Relaxed structures: P4/mmm MnPd(001) on Pbam PbZrO3(001)

4 cells of MnPd(001) on 1 of PbZrO3(001), with [010] along [100]; the film is strained by +3.9% and +3.5% in the plane and −4.0% along its normal. The learned potential PET-MAD placed the film on the substrate, for up to three pairs of terminations. DFT then relaxed up to 6 Å on each side of the interface, with the rest of the substrate held and the rest of the film rigid, and the same atoms of each slab alone.

The interface (32 Mn, 72 O, 24 Pb, 32 Pd and 24 Zr atoms), relaxed in r2SCAN+rVV10:
184
Lattice="5.8805 0 0 0 11.8044 0 0 0 50.4" pbc="T T F"
Pb 0.816 1.592 6.705
Pb 3.758 4.315 6.704
Pb 1.85 7.668 7.047
O 4.185 7.847 7.009
O 1.24 9.854 7.008
Pb 4.792 10.034 7.042
O 4.606 2.264 7.172
O 1.671 3.641 7.171
O 0.28 0.316 8.598
O 3.228 5.578 8.604
O 0.258 6.092 8.84
O 3.192 11.617 8.836
Zr 4.489 7.271 8.974
Zr 1.544 10.436 8.973
Zr 4.364 1.495 9.109
Zr 1.427 4.406 9.108
O 2.529 8.52 9.114
O 5.467 9.186 9.113
O 2.973 2.888 9.615
O 0.034 3.013 9.613
O 4.12 7.146 11.038
O 1.182 10.557 11.037
O 4.71 1.018 11.118
Pb 1.242 1.542 11.096
Pb 4.179 4.365 11.096
O 1.774 4.884 11.119
Pb 1.685 7.46 11.106
Pb 4.629 10.252 11.108
O 0.182 2.816 12.88
O 3.122 3.086 12.88
O 2.759 8.718 12.88
O 5.699 8.989 12.88
Zr 4.36 1.469 13.145
Zr 1.42 4.433 13.145
Zr 4.46 7.371 13.145
Zr 1.52 10.335 13.145
O 2.94 0 13.325
O 0 5.902 13.325
O 0 0 13.532
O 2.94 5.902 13.532
Pb 1.189 1.45 15.19
O 4.562 1.858 15.19
O 1.622 4.045 15.19
Pb 4.129 4.452 15.19
Pb 1.752 7.352 15.19
O 4.259 7.76 15.19
O 1.319 9.947 15.19
Pb 4.692 10.354 15.19
O 0 0 16.848
O 2.94 5.902 16.848
O 2.94 0 17.055
O 0 5.902 17.055
Zr 4.36 1.469 17.235
Zr 1.42 4.433 17.235
Zr 4.46 7.371 17.235
Zr 1.52 10.335 17.235
O 0.182 2.816 17.501
O 3.122 3.086 17.501
O 2.759 8.718 17.501
O 5.699 8.989 17.501
O 4.705 1.11 19.287
Pb 1.231 1.52 19.287
Pb 4.172 4.382 19.287
O 1.764 4.792 19.287
O 4.116 7.013 19.287
Pb 1.709 7.422 19.287
Pb 4.649 10.284 19.287
O 1.176 10.694 19.287
O 0.182 2.816 21.073
O 3.122 3.086 21.073
O 2.759 8.718 21.073
O 5.699 8.989 21.073
Zr 4.36 1.469 21.338
Zr 1.42 4.433 21.338
Zr 4.46 7.371 21.338
Zr 1.52 10.335 21.338
O 2.94 0 21.518
O 0 5.902 21.518
O 0 0 21.725
O 2.94 5.902 21.725
Pb 1.189 1.45 23.383
O 4.562 1.858 23.383
O 1.622 4.045 23.383
Pb 4.129 4.452 23.383
Pb 1.752 7.352 23.383
O 4.259 7.76 23.383
O 1.319 9.947 23.383
Pb 4.692 10.354 23.383
O 0 0 25.041
O 2.94 5.902 25.041
O 2.939 0.003 25.335
O 5.877 5.9 25.312
Zr 4.366 1.492 25.418
Zr 1.434 4.424 25.43
Zr 4.447 7.382 25.43
Zr 1.513 10.315 25.421
O 0.227 2.783 25.697
O 3.152 3.105 25.691
O 2.73 8.703 25.695
O 5.657 9.019 25.7
O 4.73 1.115 27.474
Pb 1.246 1.505 27.511
O 1.788 4.789 27.476
O 4.092 7.009 27.477
Pb 4.635 10.3 27.517
O 1.154 10.69 27.475
Pb 4.177 4.485 27.585
Pb 1.707 7.343 27.596
Zr 4.38 1.452 29.48
O 3.017 2.985 29.516
Zr 1.431 4.44 29.545
O 2.858 8.823 29.481
Zr 1.498 10.363 29.489
O 0.065 2.88 29.554
O 0 5.903 29.572
Zr 4.447 7.372 29.552
O 5.814 8.929 29.563
O 2.941 0.005 29.758
O 5.878 0.001 29.792
O 2.939 5.901 29.767
Mn 2.96 2.977 31.749
Mn 5.876 5.902 31.724
Mn 2.924 8.843 31.741
Mn 2.943 0.001 31.815
Mn 5.875 0.005 31.79
Mn 5.873 2.934 31.759
Mn 2.942 5.905 31.77
Mn 0 8.886 31.758
Pd 4.412 1.497 33.414
Pd 1.468 4.425 33.382
Pd 4.417 4.436 33.449
Pd 1.462 7.38 33.437
Pd 4.41 7.392 33.382
Pd 1.467 10.319 33.41
Pd 1.472 1.494 33.452
Pd 4.406 10.322 33.462
Mn 0.001 0.008 35.173
Mn 2.938 0.009 35.174
Mn 0.002 2.963 35.18
Mn 2.938 2.964 35.178
Mn 0 5.912 35.166
Mn 2.938 5.912 35.163
Mn 2.937 8.848 35.176
Mn 5.879 8.848 35.179
Pd 1.469 1.482 36.889
Pd 4.409 1.482 36.889
Pd 1.469 4.433 36.889
Pd 4.409 4.433 36.889
Pd 1.469 7.384 36.889
Pd 4.409 7.384 36.889
Pd 1.469 10.335 36.889
Pd 4.409 10.335 36.889
Mn 2.939 0.006 38.616
Mn 5.879 0.006 38.616
Mn 2.939 2.957 38.616
Mn 5.879 2.957 38.616
Mn 2.939 5.909 38.616
Mn 5.879 5.909 38.616
Mn 2.939 8.86 38.616
Mn 5.879 8.86 38.616
Pd 1.469 1.482 40.343
Pd 4.409 1.482 40.343
Pd 1.469 4.433 40.343
Pd 4.409 4.433 40.343
Pd 1.469 7.384 40.343
Pd 4.409 7.384 40.343
Pd 1.469 10.335 40.343
Pd 4.409 10.335 40.343
Mn 2.939 0.006 42.071
Mn 5.879 0.006 42.071
Mn 2.939 2.957 42.071
Mn 5.879 2.957 42.071
Mn 2.939 5.909 42.071
Mn 5.879 5.909 42.071
Mn 2.939 8.86 42.071
Mn 5.879 8.86 42.071
Pd 1.469 1.482 43.798
Pd 4.409 1.482 43.798
Pd 1.469 4.433 43.798
Pd 4.409 4.433 43.798
Pd 1.469 7.384 43.798
Pd 4.409 7.384 43.798
Pd 1.469 10.335 43.798
Pd 4.409 10.335 43.798

The strained slab of P4/mmm MnPd(001) alone (32 Mn and 32 Pd atoms), relaxed in r2SCAN+rVV10:
64
Lattice="5.8805 0 0 0 11.8044 0 0 0 25.6" pbc="T T F"
Mn 2.931 0 6.772
Mn 5.871 0 6.772
Mn 2.931 2.951 6.772
Mn 5.871 2.951 6.772
Mn 2.931 5.902 6.772
Mn 5.871 5.902 6.772
Mn 2.931 8.854 6.772
Mn 5.871 8.854 6.772
Pd 1.461 1.476 8.444
Pd 4.401 1.476 8.444
Pd 1.461 4.427 8.444
Pd 4.401 4.427 8.444
Pd 1.461 7.378 8.444
Pd 4.401 7.378 8.444
Pd 1.461 10.329 8.444
Pd 4.401 10.329 8.444
Mn 2.931 0 10.213
Mn 5.871 0 10.213
Mn 2.931 2.951 10.213
Mn 5.871 2.951 10.213
Mn 2.931 5.902 10.213
Mn 5.871 5.902 10.213
Mn 2.931 8.853 10.213
Mn 5.871 8.853 10.213
Pd 1.461 1.476 11.936
Pd 4.401 1.476 11.936
Pd 1.461 4.427 11.936
Pd 4.401 4.427 11.936
Pd 1.461 7.378 11.936
Pd 4.401 7.378 11.936
Pd 1.461 10.329 11.936
Pd 4.401 10.329 11.936
Mn 2.931 0 13.664
Mn 5.871 0 13.664
Mn 2.931 2.951 13.664
Mn 5.871 2.951 13.664
Mn 2.931 5.902 13.664
Mn 5.871 5.902 13.664
Mn 2.931 8.853 13.664
Mn 5.871 8.853 13.664
Pd 1.461 1.476 15.391
Pd 4.401 1.476 15.391
Pd 1.461 4.427 15.391
Pd 4.401 4.427 15.391
Pd 1.461 7.378 15.391
Pd 4.401 7.378 15.391
Pd 1.461 10.329 15.391
Pd 4.401 10.329 15.391
Mn 2.931 0 17.118
Mn 5.871 0 17.118
Mn 2.931 2.951 17.118
Mn 5.871 2.951 17.118
Mn 2.931 5.902 17.118
Mn 5.871 5.902 17.118
Mn 2.931 8.853 17.118
Mn 5.871 8.853 17.118
Pd 1.461 1.476 18.845
Pd 4.401 1.476 18.845
Pd 1.461 4.427 18.845
Pd 4.401 4.427 18.845
Pd 1.461 7.378 18.845
Pd 4.401 7.378 18.845
Pd 1.461 10.329 18.845
Pd 4.401 10.329 18.845

The interface (32 Mn, 72 O, 24 Pb, 32 Pd and 24 Zr atoms), relaxed in r2SCAN+rVV10:
184
Lattice="5.8805 0 0 0 11.8044 0 0 0 50.4" pbc="T T F"
Pb 1.123 1.361 6.801
Pb 4.069 4.543 6.809
Pb 1.805 7.257 6.817
Pb 4.75 10.448 6.816
O 4.814 0.945 6.94
O 1.878 4.953 6.941
O 3.997 6.843 6.942
O 1.06 10.867 6.941
O 0.334 2.697 8.621
O 3.272 3.201 8.62
O 2.614 8.608 8.621
O 5.556 9.095 8.616
Zr 4.384 1.483 8.906
Zr 1.443 4.419 8.907
Zr 4.435 7.383 8.906
Zr 1.496 10.324 8.907
O 5.875 5.896 8.974
O 2.944 11.802 8.977
O 2.935 5.903 9.445
O 5.878 11.8 9.446
Pb 1.174 1.439 10.981
O 4.551 1.85 10.969
O 1.608 4.05 10.969
Pb 4.113 4.468 10.982
Pb 1.763 7.347 10.983
O 4.275 7.749 10.969
O 1.337 9.956 10.969
Pb 4.701 10.369 10.984
O 0 0 12.633
O 2.94 5.902 12.633
O 2.94 0 12.84
O 0 5.902 12.84
Zr 4.36 1.469 13.021
Zr 1.42 4.433 13.021
Zr 4.46 7.371 13.021
Zr 1.52 10.335 13.021
O 0.182 2.816 13.286
O 3.122 3.086 13.286
O 2.759 8.718 13.286
O 5.699 8.989 13.286
O 4.705 1.11 15.072
Pb 1.231 1.52 15.072
Pb 4.172 4.382 15.072
O 1.764 4.792 15.072
O 4.116 7.013 15.072
Pb 1.709 7.422 15.072
Pb 4.649 10.284 15.072
O 1.176 10.694 15.072
O 0.182 2.816 16.858
O 3.122 3.086 16.858
O 2.759 8.718 16.858
O 5.699 8.989 16.858
Zr 4.36 1.469 17.123
Zr 1.42 4.433 17.123
Zr 4.46 7.371 17.123
Zr 1.52 10.335 17.123
O 2.94 0 17.304
O 0 5.902 17.304
O 0 0 17.511
O 2.94 5.902 17.511
Pb 1.189 1.45 19.168
O 4.562 1.858 19.168
O 1.622 4.045 19.168
Pb 4.129 4.452 19.168
Pb 1.752 7.352 19.168
O 4.259 7.76 19.168
O 1.319 9.947 19.168
Pb 4.692 10.354 19.168
O 0 0 20.826
O 2.94 5.902 20.826
O 2.94 0 21.033
O 0 5.902 21.033
Zr 4.36 1.469 21.214
Zr 1.42 4.433 21.214
Zr 4.46 7.371 21.214
Zr 1.52 10.335 21.214
O 0.182 2.816 21.479
O 3.122 3.086 21.479
O 2.759 8.718 21.479
O 5.699 8.989 21.479
O 4.705 1.11 23.265
Pb 1.231 1.52 23.265
Pb 4.172 4.382 23.265
O 1.764 4.792 23.265
O 4.116 7.013 23.265
Pb 1.709 7.422 23.265
Pb 4.649 10.284 23.265
O 1.176 10.694 23.265
O 0.195 2.803 25.064
O 3.141 3.103 25.064
O 2.747 8.708 25.059
O 5.693 8.994 25.054
Zr 4.356 1.463 25.308
Zr 1.417 4.434 25.31
Zr 4.463 7.373 25.31
Zr 1.523 10.337 25.307
O 2.932 0.007 25.48
O 5.876 5.897 25.489
O 2.939 5.904 25.71
O 5.877 11.802 25.708
Pb 1.166 1.449 27.358
O 4.553 1.842 27.367
O 1.606 4.047 27.362
Pb 4.112 4.458 27.351
Pb 1.773 7.347 27.368
O 4.278 7.756 27.364
O 1.325 9.963 27.365
Pb 4.718 10.351 27.375
O 2.948 5.898 28.916
O 0.003 0.001 28.953
Zr 4.377 1.487 29.402
Zr 1.441 4.417 29.399
Zr 4.448 7.382 29.403
Zr 1.512 10.323 29.4
O 0.052 2.91 29.674
O 2.994 2.997 29.682
O 0.005 5.902 29.655
O 2.89 8.805 29.677
O 5.827 8.9 29.67
O 2.946 11.803 29.661
Mn 0.011 2.867 31.718
Mn 2.946 3.052 31.724
Mn 2.933 8.753 31.719
Mn 0.001 8.944 31.713
Mn 0.006 0 31.846
Mn 2.939 -0.001 31.756
Mn 0.012 5.9 31.751
Mn 2.942 5.901 31.864
Pd 4.393 1.489 33.399
Pd 1.448 4.412 33.42
Pd 4.441 7.392 33.406
Pd 1.495 10.314 33.408
Pd 4.393 10.309 33.449
Pd 1.494 1.494 33.455
Pd 4.44 4.409 33.458
Pd 1.449 7.397 33.461
Mn 2.945 -0.001 35.18
Mn 0.002 2.94 35.189
Mn 2.946 2.957 35.185
Mn 0.002 5.903 35.187
Mn 2.946 5.903 35.165
Mn 2.945 8.848 35.185
Mn 0.002 8.865 35.188
Mn 0.002 11.803 35.163
Pd 1.474 1.476 36.894
Pd 4.414 1.476 36.894
Pd 1.474 4.427 36.894
Pd 4.414 4.427 36.894
Pd 1.474 7.378 36.894
Pd 4.414 7.378 36.894
Pd 1.474 10.329 36.894
Pd 4.414 10.329 36.894
Mn 0.004 0 38.621
Mn 2.944 0 38.621
Mn 0.004 2.951 38.621
Mn 2.944 2.951 38.621
Mn 0.004 5.902 38.621
Mn 2.944 5.902 38.621
Mn 0.004 8.853 38.621
Mn 2.944 8.853 38.621
Pd 1.474 1.476 40.348
Pd 4.414 1.476 40.348
Pd 1.474 4.427 40.348
Pd 4.414 4.427 40.348
Pd 1.474 7.378 40.348
Pd 4.414 7.378 40.348
Pd 1.474 10.329 40.348
Pd 4.414 10.329 40.348
Mn 0.004 0 42.076
Mn 2.944 0 42.076
Mn 0.004 2.951 42.076
Mn 2.944 2.951 42.076
Mn 0.004 5.902 42.076
Mn 2.944 5.902 42.076
Mn 0.004 8.853 42.076
Mn 2.944 8.853 42.076
Pd 1.474 1.476 43.803
Pd 4.414 1.476 43.803
Pd 1.474 4.427 43.803
Pd 4.414 4.427 43.803
Pd 1.474 7.378 43.803
Pd 4.414 7.378 43.803
Pd 1.474 10.329 43.803
Pd 4.414 10.329 43.803

The interface (32 Mn, 72 O, 24 Pb, 32 Pd and 24 Zr atoms), relaxed in r2SCAN+rVV10:
184
Lattice="5.8805 0 0 0 11.8044 0 0 0 50.4" pbc="T T F"
O 0.055 2.835 6.772
O 2.994 3.064 6.774
O 2.888 8.742 6.77
O 5.832 8.959 6.76
O 2.938 0.002 7.047
Zr 4.312 1.585 7.074
Zr 1.372 4.317 7.076
O 5.872 5.895 7.052
Zr 4.505 7.492 7.074
Zr 1.564 10.216 7.077
O 2.937 5.903 7.357
O 0.001 11.802 7.357
Pb 1.255 1.322 8.872
Pb 4.201 4.589 8.869
Pb 1.68 7.224 8.881
Pb 4.617 10.495 8.888
O 4.401 1.775 9.014
O 1.453 4.12 9.015
O 4.426 7.681 9.014
O 1.484 10.019 9.016
O 0.002 0 10.611
O 2.937 5.905 10.608
O 5.878 5.901 10.95
O 2.945 11.802 10.947
Zr 4.368 1.481 11.09
Zr 1.427 4.426 11.089
Zr 4.452 7.381 11.089
Zr 1.513 10.328 11.09
O 0.182 2.816 11.347
O 3.122 3.086 11.347
O 2.759 8.718 11.347
O 5.699 8.989 11.347
O 4.705 1.11 13.133
Pb 1.231 1.52 13.133
Pb 4.172 4.382 13.133
O 1.764 4.792 13.133
O 4.116 7.013 13.133
Pb 1.709 7.422 13.133
Pb 4.649 10.284 13.133
O 1.176 10.694 13.133
O 0.182 2.816 14.919
O 3.122 3.086 14.919
O 2.759 8.718 14.919
O 5.699 8.989 14.919
Zr 4.36 1.469 15.184
Zr 1.42 4.433 15.184
Zr 4.46 7.371 15.184
Zr 1.52 10.335 15.184
O 2.94 0 15.364
O 0 5.902 15.364
O 0 0 15.572
O 2.94 5.902 15.572
Pb 1.189 1.45 17.229
O 4.562 1.858 17.229
O 1.622 4.045 17.229
Pb 4.129 4.452 17.229
Pb 1.752 7.352 17.229
O 4.259 7.76 17.229
O 1.319 9.947 17.229
Pb 4.692 10.354 17.229
O 0 0 18.887
O 2.94 5.902 18.887
O 2.94 0 19.094
O 0 5.902 19.094
Zr 4.36 1.469 19.274
Zr 1.42 4.433 19.274
Zr 4.46 7.371 19.274
Zr 1.52 10.335 19.274
O 0.182 2.816 19.54
O 3.122 3.086 19.54
O 2.759 8.718 19.54
O 5.699 8.989 19.54
O 4.705 1.11 21.326
Pb 1.231 1.52 21.326
Pb 4.172 4.382 21.326
O 1.764 4.792 21.326
O 4.116 7.013 21.326
Pb 1.709 7.422 21.326
Pb 4.649 10.284 21.326
O 1.176 10.694 21.326
O 0.182 2.816 23.112
O 3.122 3.086 23.112
O 2.759 8.718 23.112
O 5.699 8.989 23.112
Zr 4.36 1.469 23.377
Zr 1.42 4.433 23.377
Zr 4.46 7.371 23.377
Zr 1.52 10.335 23.377
O 2.94 0 23.557
O 0 5.902 23.557
O 0 0 23.764
O 2.94 5.902 23.764
Pb 1.296 1.437 25.409
O 4.434 1.768 25.431
O 1.617 4.088 25.438
Pb 1.72 7.373 25.363
O 4.253 7.709 25.428
O 1.569 10.021 25.436
Pb 4.106 4.511 25.459
Pb 4.487 10.484 25.465
O 2.855 5.954 27.029
O 2.908 0.06 27.101
O 5.845 11.729 27.206
O 0.216 2.729 27.363
O 5.792 5.805 27.399
O 0.1 8.759 27.359
Zr 1.464 10.296 27.433
Zr 4.388 1.546 27.458
Zr 1.379 4.391 27.455
Zr 4.46 7.456 27.451
O 3.059 3.058 27.698
O 2.961 8.837 27.716
Pb 1.415 1.512 29.143
Pb 1.439 7.42 29.13
Pb 3.815 4.971 29.614
O 5.004 1.524 29.709
Pb 3.807 10.876 29.676
O 1.227 3.75 29.799
O 5.002 7.493 29.768
O 1.236 9.673 29.814
Mn 5.442 3.328 31.043
Mn 5.455 9.202 31.021
Mn 5.272 0.664 31.51
Mn 2.243 3.528 31.505
Mn 5.261 6.553 31.508
Mn 2.226 9.414 31.523
Mn 2.314 0.578 31.721
Mn 2.307 6.479 31.722
Pd 3.84 4.946 33.117
Pd 3.846 10.841 33.106
Pd 0.807 2.094 33.22
Pd 3.816 2.129 33.19
Pd 0.771 4.973 33.198
Pd 0.799 7.989 33.23
Pd 3.811 8.024 33.196
Pd 0.772 10.878 33.2
Mn 2.325 0.568 34.868
Mn 5.221 0.583 34.913
Mn 2.307 3.558 34.917
Mn 2.322 6.468 34.872
Mn 5.22 6.482 34.916
Mn 2.307 9.462 34.915
Mn 5.234 3.547 34.961
Mn 5.232 9.449 34.962
Pd 0.828 2.066 36.639
Pd 3.768 2.066 36.639
Pd 0.828 5.017 36.639
Pd 3.768 5.017 36.639
Pd 0.828 7.968 36.639
Pd 3.768 7.968 36.639
Pd 0.828 10.919 36.639
Pd 3.768 10.919 36.639
Mn 2.298 0.59 38.366
Mn 5.238 0.59 38.366
Mn 2.298 3.542 38.366
Mn 5.238 3.542 38.366
Mn 2.298 6.493 38.366
Mn 5.238 6.493 38.366
Mn 2.298 9.444 38.366
Mn 5.238 9.444 38.366
Pd 0.828 2.066 40.093
Pd 3.768 2.066 40.093
Pd 0.828 5.017 40.093
Pd 3.768 5.017 40.093
Pd 0.828 7.968 40.093
Pd 3.768 7.968 40.093
Pd 0.828 10.919 40.093
Pd 3.768 10.919 40.093
Mn 2.298 0.59 41.82
Mn 5.238 0.59 41.82
Mn 2.298 3.542 41.82
Mn 5.238 3.542 41.82
Mn 2.298 6.493 41.82
Mn 5.238 6.493 41.82
Mn 2.298 9.444 41.82
Mn 5.238 9.444 41.82
Pd 0.828 2.066 43.548
Pd 3.768 2.066 43.548
Pd 0.828 5.017 43.548
Pd 3.768 5.017 43.548
Pd 0.828 7.968 43.548
Pd 3.768 7.968 43.548
Pd 0.828 10.919 43.548
Pd 3.768 10.919 43.548
